Relaxed structures from a DFT study of one Xe atom in organosilicate glass (SiCOH) with one methyl group to each Si (modelled as Si22C22O33H66)

They can include metastable forms, forms that only their symmetry keeps from distorting, and reference structures, such as a clean host or a free molecule. Many lattices were held, and may come from another functional. Learned potentials proposed many of the starting structures, and made any amorphous part.

A cell of the film with one added Xe (22 C, 66 H, 33 O, 22 Si and 1 Xe atoms), relaxed in r2SCAN+rVV10:
144
Lattice="11.7805 -0.0868 0.4694 -0.0951 12.0112 -0.5051 0.4679 -0.5009 11.1745" pbc="T T T"
O 1.031 5.638 0.302
O 10.834 7.259 0.288
O 0.927 10.745 0.294
H 9.78 3.321 0.41
C 10.565 0.269 0.6
H 11.012 1.267 0.583
H 7.872 9.549 0.575
Si 2.517 10.817 0.654
H 2.774 1.236 0.883
H 9.355 4.974 0.862
Si 2.567 5.699 0.862
H 5.606 8.84 1.117
C 8.71 9.032 1.052
H 7.237 11.76 1.061
O 6.978 2.763 1.16
O 2.898 7.249 1.188
C 9.554 3.974 1.261
H 4.256 0.551 1.519
H 10.244 0.068 1.627
C 3.166 0.505 1.596
H 8.299 8.19 1.618
H 9.172 9.727 1.756
H 10.463 4.038 1.863
O 2.801 9.795 1.885
H 0.764 1.459 2.114
H 2.694 3.571 2.113
H 5.702 7.363 2.084
C 5.311 8.388 2.069
Si 8.112 3.309 2.213
C 2.82 4.633 2.345
Si 3.469 8.348 2.255
H 6.433 10.902 2.397
H 6.029 0.532 2.451
C 6.887 -0.137 2.56
H 2.879 0.81 2.607
H 3.856 4.764 2.681
C 0.225 2.074 2.836
H 0.596 3.099 2.767
H 7.046 5.46 2.84
H 5.798 8.939 2.88
H 10.949 1.993 3.028
H 11.273 9.255 2.97
O 8.617 2.035 3.115
H 2.157 4.887 3.177
C 7.255 4.507 3.341
O 9.265 11.677 3.476
H 6.297 4.071 3.649
Si 8.077 0.631 3.724
H 9.809 8.608 3.733
C 10.695 9.226 3.901
C 2.979 7.882 3.977
H 1.892 7.794 4.078
H 7.828 4.714 4.249
H 3.433 11.116 4.151
Xe 10.836 5.648 4.304
H 3.422 6.919 4.25
H 4.734 0.383 4.465
Si 0.365 1.421 4.542
Si 10.292 10.914 4.487
H 3.329 8.62 4.708
H 11.307 8.73 4.66
H 4.034 4.781 5.033
H 7.58 8.776 4.959
O 11.769 -0.253 5.075
O 7.329 0.905 5.144
O 1.865 1.581 5.131
C 4.122 -0.15 5.198
H 6.736 10.283 5.348
H 1.375 9.818 5.406
H 4.701 11.342 5.381
H 1.143 4.405 5.685
H 5.546 5.441 5.68
C 7.219 9.401 5.785
O 11.093 2.143 5.943
C 4.582 5.003 5.954
O 9.613 10.889 5.977
Si 3.013 0.991 6.122
H 6.459 8.829 6.326
H 7.874 6.525 6.373
C 1.044 9.676 6.438
O 6.343 2.931 6.531
H 4.013 5.748 6.513
H 1.806 5.837 6.485
Si 7.271 1.613 6.589
O 3.788 2.292 6.696
C 1.324 4.87 6.657
H 1.131 8.614 6.686
Si 4.865 3.475 6.945
Si 8.632 9.929 6.856
H 11.763 9.849 6.955
O 8.729 2.047 7.088
H 2.027 4.227 7.195
Si 10.301 2.323 7.344
O 2.33 0.208 7.378
H 8.355 5.144 7.364
C 8.09 6.204 7.398
O 9.509 8.67 7.374
O 6.599 0.567 7.634
Si 1.998 10.763 7.57
O 10.437 3.889 7.757
O 10.919 6.476 7.766
H 5.257 7.794 7.83
O 3.446 10.094 7.919
H 7.174 6.306 7.985
Si 11.558 5.008 8.097
Si 9.488 7.2 8.077
O 8.122 10.772 8.161
H 10.842 0.189 8.426
O 4.81 3.837 8.528
H 1.432 7.645 8.63
C 10.925 1.248 8.688
H 11.97 1.456 8.935
H 7.463 3.75 8.853
C 5.37 8.173 8.85
Si 7.011 -0.204 9.005
H 2.75 6.511 8.995
O 1.201 11.032 8.96
H 6.442 8.252 9.069
Si 4.543 9.807 9.085
O 5.634 11.013 9.052
H 1.944 3.006 9.303
H 2.789 1.454 9.414
C 1.937 7.102 9.435
H 4.95 7.423 9.528
H 10.322 1.416 9.586
O 11.874 4.883 9.696
O 9.398 7.393 9.692
C 2.675 2.434 9.884
C 7.807 3.712 9.889
H 8.899 3.674 9.875
Si 4.269 3.346 9.985
O 7.502 0.858 10.119
H 2.384 7.834 10.111
Si 0.744 6.001 10.315
O 11.287 9.137 10.348
H 7.51 4.656 10.363
O 3.835 9.813 10.538
O 5.411 2.406 10.67
Si 12.122 10.483 10.728
Si 7.036 2.291 10.768
H 2.235 2.294 10.879
O 4.065 4.706 10.868
Si 10.325 7.95 10.918
H 10.146 -0.225 11.132

A cell of the film (22 C, 66 H, 33 O and 22 Si atoms), relaxed in r2SCAN+rVV10:
143
Lattice="11.7805 -0.0868 0.4694 -0.0951 12.0112 -0.5051 0.4679 -0.5009 11.1745" pbc="T T T"
O 1.075 5.549 0.014
O 0.854 10.755 0.283
C 10.459 0.208 0.54
H 10.904 1.207 0.544
Si 2.544 5.663 0.718
H 7.895 9.285 0.733
Si 2.438 10.81 0.665
H 5.477 8.926 0.897
H 2.829 1.232 0.968
H 10.227 3.587 1.128
O 2.791 7.219 1.091
C 8.791 8.775 1.098
H 7.268 11.668 1.089
O 7.21 2.715 1.207
H 9.305 5.09 1.226
H 10.106 -0.006 1.554
H 8.463 7.886 1.648
H 4.207 0.443 1.715
C 3.113 0.463 1.692
H 5.649 7.355 1.684
C 9.606 4.2 1.79
C 5.256 8.37 1.814
H 9.293 9.446 1.797
O 2.712 9.741 1.858
H 2.54 3.546 2.01
H 0.768 1.517 2.091
Si 3.431 8.3 2.138
C 6.787 11.852 2.054
C 2.697 4.607 2.222
H 6.09 0.574 2.387
Si 8.129 3.29 2.431
H 6.331 10.923 2.406
H 10.245 4.541 2.612
H 3.72 4.707 2.609
H 5.808 8.835 2.638
H 2.759 0.759 2.682
C 0.143 2.05 2.81
H 0.421 3.108 2.796
H 10.885 1.889 2.954
H 2.008 4.903 3.019
H 6.766 5.275 2.96
H 11.271 9.051 3.091
O 8.621 1.979 3.288
O 9.243 11.524 3.442
C 7.068 4.369 3.5
Si 8.076 0.527 3.772
H 6.161 3.838 3.808
C 3.061 7.817 3.885
H 9.791 8.465 3.875
H 1.984 7.696 4.044
C 10.683 9.082 4.015
H 3.552 6.875 4.15
H 3.407 11.201 4.171
H 7.591 4.673 4.413
H 4.662 0.515 4.515
Si 0.261 1.365 4.504
Si 10.283 10.817 4.486
O 11.659 11.68 4.501
H 3.419 8.581 4.585
H 11.279 8.627 4.812
H 7.491 8.866 4.9
H 0.519 4.976 5.044
O 1.733 1.604 5.141
H 4.068 4.867 5.103
C 4.055 -0.044 5.234
O 7.339 0.708 5.215
H 1.363 9.878 5.369
H 6.632 10.345 5.353
H 4.638 11.467 5.428
C 7.139 9.461 5.752
O 10.91 2.005 5.878
C 1.02 5.004 6.019
H 5.436 5.577 5.98
H 1.676 5.879 6.028
O 9.599 10.886 5.973
Si 2.884 1.046 6.144
H 1.634 4.103 6.105
C 4.495 5.031 6.097
O 6.172 2.803 6.323
H 6.403 8.859 6.294
H 7.704 6.55 6.357
C 1.13 9.614 6.406
Si 7.173 1.562 6.571
H 1.424 8.573 6.564
H 3.803 5.66 6.663
O 3.595 2.373 6.752
Si 8.563 9.959 6.823
Si 4.806 3.432 6.951
H 11.824 9.588 7.001
O 8.584 2.11 7.095
Si 10.179 2.324 7.287
H 8.248 5.145 7.281
O 9.398 8.669 7.326
O 2.195 0.234 7.374
C 7.97 6.199 7.36
O 10.368 3.91 7.583
Si 1.966 10.776 7.562
O 6.5 0.609 7.702
O 10.81 6.501 7.665
Si 11.514 5.035 7.795
H 5.144 7.859 7.838
O 3.464 10.24 7.935
H 7.08 6.27 7.992
Si 9.379 7.198 8.014
O 8.069 10.801 8.131
H 10.703 0.253 8.492
O 4.996 3.683 8.543
H 1.468 7.716 8.494
C 10.83 1.324 8.677
H 11.897 1.511 8.84
H 2.842 6.646 8.849
C 5.353 8.262 8.834
H 6.439 8.356 8.945
O 1.121 10.977 8.932
Si 6.995 -0.16 9.047
H 7.738 3.792 8.955
Si 4.527 9.891 9.115
H 2.168 2.776 9.231
O 5.637 11.083 9.175
O 12.106 4.841 9.306
C 1.977 7.159 9.286
H 3.073 1.293 9.555
H 10.296 1.572 9.598
O 9.299 7.395 9.627
H 5.011 7.521 9.565
C 2.876 2.305 9.92
Si 4.424 3.298 10.02
C 8.016 3.742 10.009
Si 0.818 5.934 10.028
H 2.347 7.874 10.024
O 7.587 0.89 10.12
H 9.109 3.701 10.067
O 11.251 9.062 10.347
H 7.693 4.681 10.479
O 3.771 9.85 10.542
Si 12.048 10.436 10.705
Si 7.208 2.313 10.839
O 5.585 2.477 10.81
O 4.144 4.705 10.804
Si 10.311 7.825 10.835
H 2.374 2.233 10.891
H 10.064 -0.283 11.041
O 11.296 6.567 11.165

A cell of the film with one added Xe (22 C, 66 H, 33 O, 22 Si and 1 Xe atoms), relaxed in r2SCAN+rVV10:
144
Lattice="11.9226 0.101 -0.072 0.0994 11.7058 -0.0318 -0.0716 -0.0326 11.9666" pbc="T T T"
O 4.661 4.74 0.001
O 2.266 3.653 0.091
O 6.125 0.128 0.248
O 0.811 1.446 0.299
Si 4.56 0.565 0.384
O 4.461 2.175 0.39
Si 3.76 3.606 0.738
Si 10.093 10.58 0.722
H 3.057 8.731 1.045
O 8.477 10.613 0.969
O 10.576 0.335 1.141
O 7.078 4.673 1.094
H 8.343 2.054 1.241
H 4.642 7.947 1.159
H 3.173 6.985 1.33
H 11.981 9.225 1.449
Si 11.801 1.321 1.539
H 10.497 8.275 1.542
Si 7.289 11.604 1.455
H 8.173 7.49 1.598
C 3.625 7.953 1.569
C 10.919 9.268 1.719
O 4.093 11.695 1.76
O 11.157 2.751 1.943
C 7.811 1.536 2.045
H 0.454 5.411 1.963
H 6.973 2.176 2.344
O 9.375 4.613 2.364
Si 7.858 5.188 2.415
C 7.845 7.026 2.532
C 3.718 3.894 2.554
O 6.424 10.868 2.641
H 6.832 7.381 2.742
H 1.425 11.266 2.687
H 3.297 4.877 2.789
H 10.85 9.474 2.792
H 8.496 1.461 2.894
Si 10.755 3.974 2.921
C 0.851 0.505 2.998
H 4.737 3.875 2.958
C 0.14 5.169 2.985
H 3.124 3.135 3.073
Si 4.879 11.174 3.104
H 1.645 1.188 3.317
H 8.494 7.386 3.339
H 11.69 6.188 3.379
Si 3.66 8.301 3.382
H 1.021 4.839 3.544
O 4.156 9.842 3.637
O 7.093 4.506 3.691
H 1.242 8.679 3.768
H 0.198 0.328 3.859
H 5.232 1.666 4.141
O 4.765 7.317 4.087
H 1.743 7.061 4.291
C 2.042 8.112 4.256
O 10.562 3.361 4.427
C 4.749 0.739 4.464
H 3.723 0.979 4.763
Xe 9.036 10.845 5.007
H 11.575 7.624 5.199
Si 7.178 4.797 5.294
H 2.122 8.467 5.291
H 5.278 0.376 5.353
H 9.82 7.355 5.378
O 6.712 6.328 5.568
Si 5.336 7.184 5.607
H 6.222 9.455 5.613
O 8.731 4.721 5.746
H 5.111 3.604 5.9
Si 10.077 3.828 5.911
C 10.75 7.574 5.914
H 0.192 11.344 5.953
H 6.531 2.56 6.098
H 1.948 11.26 6.131
C 6.157 3.581 6.222
C 5.679 8.842 6.34
O 4.222 6.336 6.447
H 10.653 8.557 6.383
H 8.955 1.762 6.635
O 11.191 4.817 6.577
H 4.751 9.366 6.595
C 1.021 11.562 6.632
H 0.955 0.941 6.816
C 9.759 2.396 7.019
H 10.636 1.764 7.181
Si 11.024 6.309 7.218
H 6.301 8.754 7.236
H 6.189 3.826 7.289
H 3.719 1.229 7.555
H 2.217 4.368 7.822
O 0.981 9.05 7.923
H 9.438 2.784 7.993
Si 3.896 6.147 8.03
H 3.831 3.688 8.108
H 8.167 11.237 8.146
H 4.778 11.578 8.139
O 9.754 6.29 8.246
O 0.45 6.491 8.16
Si 0.814 10.638 8.211
C 3.154 4.505 8.371
C 4.171 0.8 8.455
O 2.911 7.354 8.488
H 4.936 1.5 8.811
O 5.292 6.328 8.847
Si 1.352 7.704 8.761
O 11.264 11.024 8.773
O 9.889 8.796 9.003
O 7.591 7.539 9.147
C 8.457 11.291 9.2
Si 9.192 7.357 9.336
H 5.185 9.469 9.348
O 1.959 11.045 9.289
H 2.936 4.418 9.44
H 8.49 0.641 9.491
H 6.133 3.71 9.535
Si 9.996 10.336 9.527
Si 2.912 0.488 9.764
H 0.139 4.294 9.835
H 7.628 10.902 9.802
H 11.09 2.918 9.878
Si 6.152 7.269 9.856
O 2.099 1.861 10.077
H 7.801 3.881 10.108
C 5.316 8.855 10.244
C 11.729 3.604 10.445
C 6.772 3.67 10.422
C 1.13 7.944 10.573
H 4.323 8.679 10.668
H 6.738 2.651 10.825
H 0.129 8.29 10.84
H 1.842 8.706 10.912
C 9.594 6.785 11.041
H 5.893 9.438 10.97
H 1.341 7.018 11.12
O 10.299 10.266 11.121
O 3.736 11.648 11.089
Si 1.223 2.587 11.242
H 11.121 4.059 11.233
H 9.153 5.803 11.243
O 6.415 6.422 11.223
H 10.674 6.706 11.193
Si 6.187 4.88 11.686
H 9.191 7.484 11.778

A cell of the film with one added Xe (22 C, 66 H, 33 O, 22 Si and 1 Xe atoms), relaxed in r2SCAN+rVV10:
144
Lattice="11.9226 0.101 -0.072 0.0994 11.7058 -0.0318 -0.0716 -0.0326 11.9666" pbc="T T T"
H 9.366 7.597 -0.076
O 2.296 3.622 0.083
O 0.741 1.479 0.223
O 6.17 0.128 0.26
O 4.512 2.164 0.317
Si 4.6 0.556 0.353
Si 3.814 3.593 0.672
Si 10.127 10.625 0.81
O 7.06 4.643 1.048
O 8.504 10.624 0.991
H 4.288 7.495 1.144
H 2.787 8.433 1.079
O 10.563 0.398 1.227
Si 11.789 1.419 1.513
H 8.342 2.048 1.452
H 2.742 6.722 1.522
Si 7.292 11.576 1.495
H 0.247 5.593 1.572
H 8.004 7.542 1.555
C 3.317 7.648 1.63
H 10.468 8.355 1.733
H 11.977 9.272 1.669
O 4.111 11.693 1.724
O 11.136 2.859 1.867
C 10.904 9.347 1.886
C 7.784 1.476 2.199
O 9.365 4.75 2.279
Si 7.815 5.221 2.359
H 6.938 2.094 2.52
C 3.859 3.849 2.484
C 7.686 7.053 2.48
C 0.151 5.337 2.634
O 6.408 10.781 2.626
H 6.65 7.348 2.672
H 1.357 11.366 2.718
H 4.898 3.841 2.832
Si 10.779 4.147 2.78
H 3.421 4.8 2.799
H 10.786 9.603 2.944
C 0.913 0.679 2.958
H 3.325 3.04 2.989
H 1.128 4.991 2.983
Si 4.845 11.052 3.047
H 1.805 1.298 3.094
H 8.443 1.335 3.063
H 11.818 6.353 3.106
H 8.295 7.444 3.302
Si 3.527 8.157 3.392
O 4.115 9.68 3.441
O 7.107 4.488 3.638
H 0.357 0.674 3.901
H 1.158 8.673 3.935
O 4.629 7.177 4.106
H 5.051 1.498 4.23
O 10.666 3.641 4.326
C 1.977 8.115 4.402
C 4.646 0.516 4.493
H 1.651 7.079 4.541
H 3.607 0.658 4.808
Si 7.149 4.745 5.246
H 11.431 7.555 5.178
H 5.207 0.139 5.355
H 2.144 8.538 5.4
O 6.636 6.253 5.545
H 9.689 7.322 5.475
H 6.198 9.344 5.535
Xe 2.048 3.389 5.616
Si 5.254 7.095 5.609
O 8.694 4.705 5.724
H 5.11 3.489 5.832
Si 10.081 3.873 5.825
C 10.652 7.556 5.944
H 9.277 1.555 6.04
H 6.554 2.468 5.966
H 0.08 11.207 5.954
H 1.847 11.176 6.04
C 6.161 3.476 6.135
C 5.621 8.778 6.274
H 10.593 8.564 6.366
O 4.18 6.261 6.517
H 4.705 9.339 6.493
C 0.94 11.48 6.576
H 0.858 0.862 6.704
C 9.821 2.262 6.676
O 11.095 4.815 6.682
H 10.762 1.791 6.971
H 6.202 3.675 7.211
H 6.221 8.71 7.187
Si 10.978 6.327 7.278
H 3.84 1.311 7.553
H 9.232 2.418 7.587
O 0.96 9.041 7.947
Si 3.936 6.191 8.126
H 4.912 11.674 8.145
O 0.453 6.49 8.151
Si 0.849 10.636 8.205
H 8.327 11.383 8.25
H 3.877 3.727 8.351
H 2.253 4.426 8.403
O 9.749 6.355 8.352
C 4.275 0.88 8.461
O 2.913 7.385 8.527
C 3.291 4.578 8.707
O 5.37 6.494 8.829
Si 1.343 7.699 8.781
H 5.012 1.591 8.851
O 11.365 11.076 8.88
O 9.98 8.855 9.096
O 2.085 11.05 9.172
O 7.643 7.701 9.259
C 8.569 11.362 9.318
H 6.249 3.835 9.419
Si 9.234 7.444 9.44
H 5.181 9.57 9.483
Si 10.098 10.389 9.634
Si 2.984 0.507 9.723
H 8.59 0.691 9.689
H 11.189 3.034 9.717
H 0.252 4.402 9.822
H 3.328 4.576 9.801
Si 6.192 7.379 9.913
H 7.715 10.934 9.855
O 2.123 1.846 10.048
H 7.888 3.961 10.077
C 6.843 3.746 10.332
C 11.802 3.674 10.361
C 5.325 8.929 10.359
C 1.124 7.925 10.594
H 6.782 2.711 10.687
H 4.335 8.722 10.775
H 0.124 8.253 10.883
H 1.83 8.697 10.922
H 11.151 4.087 11.14
C 9.628 6.845 11.138
H 1.365 7.002 11.136
H 5.893 9.499 11.1
O 3.782 11.641 11.052
Si 1.241 2.601 11.19
O 6.429 6.46 11.238
O 10.408 10.289 11.228
H 9.128 5.894 11.346
H 10.703 6.69 11.262
Si 6.21 4.897 11.625
O 4.608 4.695 11.86

A cell of the film with one added Xe (22 C, 66 H, 33 O, 22 Si and 1 Xe atoms), relaxed in r2SCAN+rVV10:
144
Lattice="11.9226 0.101 -0.072 0.0994 11.7058 -0.0318 -0.0716 -0.0326 11.9666" pbc="T T T"
H 9.169 7.765 -0.021
O 2.287 3.661 0.107
O 6.116 0.109 0.266
O 4.493 2.179 0.311
Si 4.557 0.57 0.389
O 0.664 1.596 0.356
Si 3.816 3.619 0.663
Si 10.106 10.704 0.829
O 8.481 10.662 0.994
O 6.935 4.768 1.148
H 2.859 8.459 1.068
H 0.311 5.425 1.206
H 4.368 7.537 1.163
O 10.504 0.472 1.319
H 8.24 2.088 1.415
H 2.819 6.742 1.482
Si 7.249 11.588 1.498
C 3.381 7.671 1.622
H 11.968 9.336 1.647
Si 11.769 1.433 1.661
H 8.031 7.608 1.682
H 10.459 8.417 1.69
O 3.997 0.038 1.817
C 10.896 9.403 1.868
O 9.38 4.744 2.041
C 7.703 1.513 2.176
O 11.172 2.822 2.236
C 0.182 5.409 2.293
Si 7.87 5.253 2.377
H 6.844 2.115 2.494
C 3.909 3.873 2.476
H 11.857 6.525 2.549
C 7.798 7.078 2.608
O 6.388 10.783 2.641
H 1.433 11.282 2.565
Si 10.792 4.319 2.72
H 1.146 5.134 2.733
H 4.958 3.862 2.792
H 3.479 4.82 2.813
H 6.791 7.378 2.914
H 10.78 9.634 2.933
C 0.944 0.528 2.971
H 8.374 1.405 3.034
H 3.391 3.057 2.988
Si 4.832 11.063 3.088
H 1.807 1.16 3.197
H 8.495 7.418 3.383
Si 3.537 8.158 3.395
O 4.086 9.697 3.473
O 7.321 4.465 3.698
H 0.41 0.341 3.907
H 1.15 8.63 3.901
O 4.652 7.198 4.117
H 5.053 1.495 4.273
O 10.62 4.328 4.331
C 1.965 8.065 4.368
C 4.662 0.512 4.547
H 1.644 7.023 4.469
H 3.632 0.647 4.893
H 11.348 7.276 5.167
Si 7.145 4.707 5.3
H 5.252 0.137 5.39
H 2.105 8.459 5.382
Xe 1.923 3.422 5.515
O 6.641 6.229 5.543
H 6.272 9.324 5.529
H 9.229 1.694 5.568
H 5.001 3.513 5.605
Si 5.278 7.101 5.619
H 9.625 7.278 5.607
H 10.992 1.69 5.664
Si 10.084 3.964 5.82
H 6.391 2.458 5.938
H 0.194 11.146 5.932
C 6.002 3.476 6.042
O 8.592 4.57 6.009
C 10.641 7.437 5.985
C 10.089 2.143 6.08
H 1.952 11.152 6.128
H 10.727 8.478 6.313
C 5.694 8.773 6.28
O 4.185 6.295 6.527
H 4.796 9.356 6.514
C 1.008 11.453 6.597
H 0.895 0.836 6.709
O 11.012 4.741 6.908
H 10.03 1.873 7.139
H 5.907 3.685 7.113
H 6.31 8.69 7.181
Si 10.94 6.294 7.402
H 3.761 1.365 7.644
O 0.894 9.039 8.003
Si 3.906 6.209 8.13
O 0.426 6.479 8.245
Si 0.823 10.641 8.232
H 4.764 0.043 8.267
H 3.83 3.743 8.316
H 2.206 4.449 8.337
H 8.274 11.465 8.274
O 9.723 6.428 8.475
O 2.882 7.405 8.527
C 4.197 0.936 8.553
C 3.237 4.59 8.669
Si 1.319 7.707 8.831
O 5.326 6.497 8.868
O 11.326 11.139 8.852
H 4.908 1.664 8.96
O 9.899 8.959 9.143
O 2.038 11.04 9.231
O 7.578 7.761 9.276
C 8.55 11.498 9.334
H 6.472 3.976 9.442
H 5.056 9.567 9.412
Si 9.169 7.546 9.508
H 8.607 0.841 9.642
Si 10.062 10.498 9.65
Si 2.903 0.518 9.797
H 11.14 3.117 9.785
H 3.247 4.57 9.764
H 0.225 4.466 9.899
Si 6.128 7.43 9.928
H 7.702 11.124 9.919
O 2.008 1.833 10.13
H 8.019 4.041 10.297
C 5.235 8.979 10.317
C 11.758 3.746 10.436
C 6.947 3.851 10.421
C 1.125 7.955 10.645
H 6.819 2.809 10.738
H 4.26 8.774 10.769
H 0.13 8.311 10.921
H 1.843 8.721 10.96
H 5.807 9.6 11.013
O 3.695 11.643 11.125
H 11.103 4.173 11.205
H 1.343 7.038 11.203
C 9.526 7.02 11.236
O 10.408 10.44 11.239
Si 1.18 2.651 11.267
O 6.37 6.551 11.281
H 10.601 6.952 11.423
H 9.091 6.039 11.45
Si 6.191 4.982 11.665
O 4.589 4.706 11.81

A cell of the film with one added Xe (22 C, 66 H, 33 O, 22 Si and 1 Xe atoms), relaxed in r2SCAN+rVV10:
144
Lattice="11.9226 0.101 -0.072 0.0994 11.7058 -0.0318 -0.0716 -0.0326 11.9666" pbc="T T T"
H 8.42 7.862 -0.021
O 4.559 4.813 0.099
O 2.184 3.719 0.159
O 4.384 2.256 0.507
O 6.065 0.208 0.603
O 0.782 1.538 0.644
Si 4.502 0.658 0.67
H 5.495 9.235 0.687
Si 3.663 3.682 0.839
H 6.159 7.625 0.917
H 3.241 6.924 0.975
Si 9.984 10.7 1.109
O 6.934 5.166 1.165
H 2.591 8.557 1.165
O 10.493 0.478 1.398
H 8.314 2.187 1.403
H 0.332 5.4 1.368
C 5.854 8.527 1.444
O 8.391 10.753 1.468
C 2.978 7.689 1.714
Si 7.113 0.099 1.87
Si 11.771 1.362 1.87
H 10.535 8.438 1.89
H 6.73 8.965 1.92
O 9.332 4.552 2.012
H 11.937 9.504 1.961
O 3.916 0.22 2.116
H 8.604 7.622 2.106
C 10.857 9.452 2.137
C 7.76 1.763 2.246
H 2.171 7.301 2.339
O 11.211 2.766 2.444
Si 7.93 5.28 2.429
C 0.077 5.412 2.433
H 6.929 2.436 2.477
H 11.65 6.519 2.617
Si 4.485 8.226 2.637
C 3.615 3.946 2.658
Si 10.727 4.264 2.805
H 1.461 11.246 2.822
H 3.295 4.956 2.927
H 0.997 5.23 2.997
C 8.304 7.003 2.951
H 8.434 1.767 3.108
H 2.952 3.224 3.147
H 4.628 3.813 3.058
O 6.339 11.238 3.109
H 10.681 9.606 3.207
C 0.813 0.4 3.25
H 7.457 7.481 3.442
O 4.2 9.649 3.415
Si 4.717 11.179 3.366
H 1.548 1.08 3.692
O 7.236 4.462 3.656
H 9.131 6.983 3.668
O 4.879 7.145 3.808
H 0.156 0.047 4.052
O 10.451 4.36 4.402
H 4.08 1.394 4.838
C 4.133 0.309 4.956
Xe 1.418 8.473 5.024
H 10.569 7.213 5.233
H 3.241 11.659 5.22
Si 6.997 4.598 5.26
H 6.348 9.306 5.344
H 9.426 1.517 5.434
Si 5.275 7.096 5.388
H 6.036 2.372 5.474
H 4.743 3.595 5.481
O 6.571 6.13 5.574
H 11.155 1.765 5.708
H 4.831 0.087 5.768
C 5.756 3.37 5.828
Si 9.936 3.871 5.865
C 10.158 2.057 6.047
O 8.382 4.299 6.043
H 9.009 7.192 6.091
C 5.719 8.758 6.055
O 4.029 6.401 6.185
C 10.087 7.362 6.203
H 4.827 9.361 6.253
H 0.143 11.326 6.404
H 10.239 8.404 6.504
H 1.892 11.274 6.656
H 5.747 3.341 6.922
O 10.767 4.674 7.005
H 6.293 8.648 6.981
H 10.041 1.728 7.085
C 0.94 11.54 7.121
H 0.842 0.911 7.355
Si 10.768 6.231 7.487
H 2.072 4.388 7.573
H 3.688 3.698 7.829
Si 3.758 6.162 7.775
H 3.596 1.121 7.853
O 0.394 6.439 7.933
C 3.016 4.512 8.111
O 2.798 7.361 8.319
O 0.712 8.994 8.378
O 5.193 6.311 8.531
H 4.771 11.574 8.472
H 8.226 11.663 8.516
Si 0.714 10.583 8.672
C 4.081 0.753 8.762
O 9.886 6.393 8.847
Si 1.25 7.52 8.79
H 4.874 9.316 8.921
O 7.495 7.5 9.016
H 4.776 1.529 9.105
H 2.806 4.409 9.183
O 9.625 9.007 9.268
O 11.226 11.103 9.289
Si 5.994 7.247 9.59
Si 9.013 7.532 9.606
C 8.451 11.611 9.587
H 6.251 3.608 9.726
O 1.95 10.879 9.687
H -0.018 4.111 9.916
C 5.141 8.854 9.876
Si 9.864 10.478 9.921
H 8.577 0.921 9.964
Si 2.851 0.394 10.086
H 10.949 2.754 10.135
H 7.547 11.281 10.11
O 1.976 1.744 10.335
H 4.214 8.727 10.443
H 5.782 9.55 10.427
H 7.833 3.845 10.48
C 11.598 3.495 10.614
C 1.093 7.242 10.601
C 6.774 3.652 10.688
H 1.533 6.286 10.907
H 0.041 7.24 10.903
O 6.153 6.423 10.976
H 6.688 2.674 11.172
H 1.599 8.039 11.153
H 11.001 4.036 11.358
C 9.083 7.213 11.417
O 3.709 11.623 11.417
Si 1.127 2.569 11.45
O 10.082 10.276 11.517
H 8.879 6.165 11.65
Si 6.066 4.997 11.73
H 10.075 7.459 11.808
